Relaxed point defects in YScS3 (Pnma)

Each is one defect in a periodic cell, named by the atoms that it adds and removes. Nearby atoms may have rearranged, and its site needn't be the most stable one. Unless it was free, the lattice is the bulk crystal's, which may come from another functional.

Mg in place of one Sc atom (MgS36Sc11Y12, charge -1), relaxed in r2SCAN:
60
Lattice="7.0077 0 -6.3847 0 -9.5234 0 -7.0077 0 -12.7695" pbc="T T T"
S -2.207 -4.044 -17.096
S -2.223 -0.631 -17.098
S -0.331 -7.123 -16.869
Mg -0.002 -9.517 -15.971
Sc 0.001 -4.758 -15.955
Y -2.756 -7.225 -15.695
S 0.328 -2.39 -15.056
S 2.228 -8.906 -14.848
S 2.195 -5.496 -14.809
S -1.292 -8.91 -13.895
S -1.302 -5.473 -13.896
S -3.172 -2.395 -13.7
Y 0.683 -7.223 -13.065
Y -6.313 -7.215 -12.982
Sc -3.507 -4.766 -12.763
Sc 3.481 -4.785 -12.766
Sc -3.5 -0.005 -12.779
Y -0.699 -2.34 -12.557
S 3.144 -7.16 -11.842
S -3.838 -7.14 -11.841
S -5.724 -0.599 -11.668
S 1.291 -4.053 -11.639
S -5.69 -4.032 -11.618
S 1.303 -0.664 -11.639
S -2.219 -4.025 -10.71
S -2.196 -0.644 -10.701
S -0.344 -7.124 -10.506
Y 2.802 -2.401 -9.834
Y -4.25 -2.276 -9.84
Sc 0.007 -9.506 -9.578
Sc -0.028 -4.74 -9.594
Y -2.822 -7.191 -9.313
Y 4.2 -7.11 -9.322
S 0.343 -2.367 -8.648
S 2.208 -8.822 -8.452
S 2.2 -5.407 -8.445
S 5.69 -8.857 -7.54
S -1.285 -8.835 -7.508
S 5.72 -5.467 -7.497
S -1.299 -5.43 -7.514
S -3.153 -2.404 -7.31
S 3.861 -2.376 -7.314
Y 0.706 -7.12 -6.648
Sc 3.5 -9.516 -6.371
Sc 3.52 -4.75 -6.375
Sc -3.502 -0.018 -6.413
Y -0.706 -2.428 -6.12
Y 6.323 -2.322 -6.087
S 3.152 -7.132 -5.457
S 1.275 -0.684 -5.282
S 1.306 -4.089 -5.235
S -2.212 -4.13 -4.307
S -2.206 -0.715 -4.336
S -0.345 -7.153 -4.121
Y 2.818 -2.319 -3.459
Sc 0.027 -4.781 -3.159
Sc -0.012 -0.018 -3.207
S 0.343 -2.396 -2.261
S 2.203 -8.891 -2.091
S 2.208 -5.512 -2.04

Mg in place of one Sc atom (MgS36Sc11Y12, charge +1), relaxed in r2SCAN:
60
Lattice="7.0077 0 -6.3847 0 -9.5234 0 -7.0077 0 -12.7695" pbc="T T T"
S -2.28 -4.179 -17.066
S -0.354 -7.096 -16.893
Sc 0.017 -4.72 -16.003
Mg -0.249 -0.024 -15.894
Y -2.792 -6.99 -15.714
S 0.349 -2.355 -15.072
S -4.797 -8.789 -14.766
S 2.171 -5.507 -14.82
S -1.218 -8.61 -13.899
S -1.321 -5.201 -13.893
S -3.173 -2.275 -13.699
Y -6.315 -7.066 -12.995
Y 0.57 -6.822 -12.866
Sc -3.29 -9.417 -12.817
Sc -3.555 -4.648 -12.768
Y -0.663 -2.535 -12.597
S 3.108 -7.23 -11.942
S -3.781 -7.03 -11.934
S 1.336 -0.782 -11.696
S 1.286 -4.221 -11.625
S -5.71 -3.908 -11.641
S -5.326 -0.336 -11.176
S -2.048 -0.826 -10.829
S -2.222 -4.192 -10.646
S -0.291 -7.167 -10.391
Y 2.785 -2.427 -9.842
Y -4.135 -2.405 -9.748
Sc 0.013 -0.084 -9.624
Sc 0.001 -4.77 -9.498
Y -2.781 -7.011 -9.428
S -4.725 -9.122 -9.294
Y 4.185 -7.185 -9.34
S 0.348 -2.416 -8.628
S 2.21 -8.91 -8.469
S 2.186 -5.521 -8.428
S -1.412 -8.881 -7.618
S 5.723 -8.825 -7.482
S -1.277 -5.468 -7.451
S 5.695 -5.385 -7.476
S 3.737 -2.435 -7.306
S -3.157 -2.422 -7.233
Y 0.653 -7.281 -6.648
Sc -3.473 -4.821 -6.392
Sc 3.424 -4.844 -6.36
Sc 3.501 -0.024 -6.38
Sc -3.44 -0.08 -6.268
Y 6.119 -2.54 -6.176
Y -0.674 -2.427 -6.097
S 3.101 -7.196 -5.439
S 1.262 -0.66 -5.258
S 1.28 -4.088 -5.222
S 4.812 -0.797 -4.4
S -2.25 -4.146 -4.3
S -2.195 -0.704 -4.284
S -0.362 -7.14 -4.098
Y 2.79 -2.403 -3.445
Sc -0.027 -4.746 -3.172
Sc 0.05 -9.489 -3.14
S 0.318 -2.35 -2.233
S 2.18 -5.351 -2.056

Mg in place of one Sc atom (MgS36Sc11Y12, atomic moments summing to 0.7 μB), relaxed in r2SCAN:
60
Lattice="7.0077 0 -6.3847 0 -9.5234 0 -7.0077 0 -12.7695" pbc="T T T"
S -2.198 -4.038 -17.095
S -2.225 -0.639 -17.091
S -0.332 -7.12 -16.879
Mg -0.008 -9.52 -15.964
Sc 0.001 -4.755 -15.953
Y -2.773 -7.22 -15.702
S 0.322 -2.388 -15.037
S 2.224 -8.898 -14.844
S 2.187 -5.499 -14.81
S -1.294 -8.892 -13.889
S -1.313 -5.48 -13.9
S -3.167 -2.39 -13.698
Y -6.317 -7.208 -13.001
Y 0.689 -7.206 -13.047
Sc -3.51 -4.764 -12.76
Sc 3.483 -4.786 -12.765
Sc -3.504 0 -12.774
Y -0.699 -2.345 -12.528
S 3.15 -7.161 -11.839
S -3.85 -7.136 -11.833
S -5.728 -0.613 -11.661
S 1.291 -4.063 -11.64
S -5.69 -4.024 -11.615
S 1.301 -0.668 -11.634
S -2.22 -4.027 -10.706
S -2.206 -0.641 -10.694
S -0.348 -7.126 -10.502
Y 2.804 -2.409 -9.832
Y -4.245 -2.276 -9.826
Sc 0.009 -9.507 -9.569
Sc -0.029 -4.743 -9.59
Y -2.815 -7.193 -9.306
Y 4.198 -7.107 -9.318
S 0.341 -2.369 -8.65
S 2.207 -8.816 -8.451
S 2.196 -5.407 -8.441
S 5.693 -8.856 -7.53
S -1.285 -8.837 -7.5
S 5.716 -5.461 -7.494
S -1.306 -5.433 -7.513
S -3.161 -2.403 -7.308
S 3.856 -2.375 -7.31
Y 0.701 -7.12 -6.643
Sc 3.493 -9.516 -6.374
Sc 3.515 -4.749 -6.375
Sc -3.499 -0.017 -6.401
Y -0.708 -2.424 -6.122
Y 6.316 -2.328 -6.101
S 3.153 -7.132 -5.454
S 1.271 -0.685 -5.279
S 1.304 -4.088 -5.237
S -2.21 -4.13 -4.309
S -2.21 -0.719 -4.328
S -0.345 -7.151 -4.114
Y 2.807 -2.324 -3.457
Sc 0.022 -4.779 -3.162
Sc -0.018 -0.016 -3.208
S 0.339 -2.393 -2.262
S 2.206 -8.89 -2.089
S 2.202 -5.506 -2.039
